Relaxed crystal structures

BeZrN2 (I-42d), relaxed in r2SCAN:
{"group": "I-42d", "cell": {"a": 5.035, "c": 6.361}, "sites": [["Be", "4a", 0, 0, 0], ["Zr", "4b", 0, 0, 0.5], ["N", "8d", 0.1981, 0.25, 0.125]]}

ZnGa2ZrN4 (P3m1), relaxed in r2SCAN:
{"group": "P3m1", "cell": {"a": 3.23, "c": 10.487}, "sites": [["Zn", "1a", 0, 0, 0], ["N", "1c", "2/3", "1/3", 0.1], ["Zr", "1b", "1/3", "2/3", 0.2276], ["N", "1a", 0, 0, 0.3264], ["Ga", "1a", 0, 0, 0.5131], ["N", "1c", "2/3", "1/3", 0.5705], ["Ga", "1c", "2/3", "1/3", 0.7582], ["N", "1a", 0, 0, 0.815]]}

MgGa3ZrN5 (R3m), relaxed in r2SCAN:
{"group": "R3m", "cell": {"a": 3.23, "c": 39.579}, "sites": [["Mg", "3a", 0, 0, 0], ["N", "3a", 0, 0, 0.3608], ["Zr", "3a", 0, 0, 0.7293], ["N", "3a", 0, 0, 0.088], ["Ga", "3a", 0, 0, 0.1375], ["N", "3a", 0, 0, 0.819], ["Ga", "3a", 0, 0, 0.869], ["N", "3a", 0, 0, 0.2171], ["Ga", "3a", 0, 0, 0.2671], ["N", "3a", 0, 0, 0.9491]]}

MgGa3ZrN5 (R3m), relaxed in r2SCAN:
{"group": "R3m", "cell": {"a": 3.196, "c": 39.055}, "sites": [["Ga", "3a", 0, 0, 0], ["N", "3a", 0, 0, 0.3529], ["Mg", "3a", 0, 0, 0.7262], ["N", "3a", 0, 0, 0.09], ["Zr", "3a", 0, 0, 0.4574], ["N", "3a", 0, 0, 0.8184], ["Ga", "3a", 0, 0, 0.8673], ["N", "3a", 0, 0, 0.2177], ["Ga", "3a", 0, 0, 0.267], ["N", "3a", 0, 0, 0.9507]]}

Al4ZrCN4 (R3m), relaxed in r2SCAN:
{"group": "R3m", "cell": {"a": 3.196, "c": 37.928}, "sites": [["Al", "3a", 0, 0, 0], ["C", "3a", 0, 0, 0.3552], ["Zr", "3a", 0, 0, 0.7292], ["N", "3a", 0, 0, 0.0898], ["Al", "3a", 0, 0, 0.1393], ["N", "3a", 0, 0, 0.8207], ["Al", "3a", 0, 0, 0.8707], ["N", "3a", 0, 0, 0.2189], ["Al", "3a", 0, 0, 0.2688], ["N", "3a", 0, 0, 0.9501]]}

ZnAl3ZrN5 (P63mc), relaxed in r2SCAN:
{"group": "P6_3mc", "cell": {"a": 3.175, "c": 25.581}, "sites": [["Zn", "2b", "1/3", "2/3", 0], ["N", "2b", "1/3", "2/3", 0.5415], ["Zr", "2a", 0, 0, 0.0944], ["N", "2b", "1/3", "2/3", 0.1359], ["Al", "2b", "1/3", "2/3", 0.2103], ["N", "2b", "1/3", "2/3", 0.7321], ["Al", "2b", "1/3", "2/3", 0.8064], ["N", "2b", "1/3", "2/3", 0.3283], ["Al", "2b", "1/3", "2/3", 0.4027], ["N", "2b", "1/3", "2/3", 0.9239]]}

ZnAl3ZrN5 (P21), relaxed in r2SCAN:
{"group": "P2_1", "cell": {"a": 5.647, "b": 5.09, "c": 8.52, "beta": 108.85}, "sites": [["Al", "2a", 0.343, 0.0027, -0.0011], ["Zn", "2a", 0.9264, -0.0027, 0.211], ["Al", "2a", 0.5421, -0.0042, 0.4009], ["Al", "2a", 0.1323, 0, 0.593], ["Zr", "2a", 0.7374, -0.0092, 0.7965], ["N", "2a", 0.3452, 0.3728, -0.0014], ["N", "2a", 0.9039, 0.4022, 0.1993], ["N", "2a", 0.5541, 0.3703, 0.4175], ["N", "2a", 0.1396, 0.3697, 0.5809], ["N", "2a", 0.7127, 0.4035, 0.8001]]}

ZnGa2ZrN4 (Pc), relaxed in r2SCAN:
{"group": "Pn", "cell": {"a": 6.669, "b": 5.685, "c": 5.259, "beta": 89.92}, "sites": [["Ga", "2a", 0.25, 0.3328, 0], ["Zn", "2a", 0.7511, 0.3352, -0.0012], ["Ga", "2a", 0.0012, 0.8208, 0.0007], ["Zr", "2a", 0.5, 0.8345, -0.0047], ["N", "2a", 0.2607, 0.3258, 0.3706], ["N", "2a", 0.7401, 0.3434, 0.3887], ["N", "2a", -0.0088, 0.8204, 0.3718], ["N", "2a", 0.5103, 0.845, 0.3929]]}

MgGa2ZrN4 (Pc), relaxed in r2SCAN:
{"group": "Pn", "cell": {"a": 6.727, "b": 5.759, "c": 5.232, "beta": 90.04}, "sites": [["Ga", "2a", 0.25, 0.3312, 0], ["Mg", "2a", 0.7511, 0.3408, -0.0065], ["Ga", "2a", 0.0023, 0.8237, 0.0006], ["Zr", "2a", 0.4999, 0.8392, -0.0062], ["N", "2a", 0.2601, 0.3166, 0.373], ["N", "2a", 0.7418, 0.3435, 0.3971], ["N", "2a", -0.0107, 0.82, 0.374], ["N", "2a", 0.5114, 0.8449, 0.3934]]}
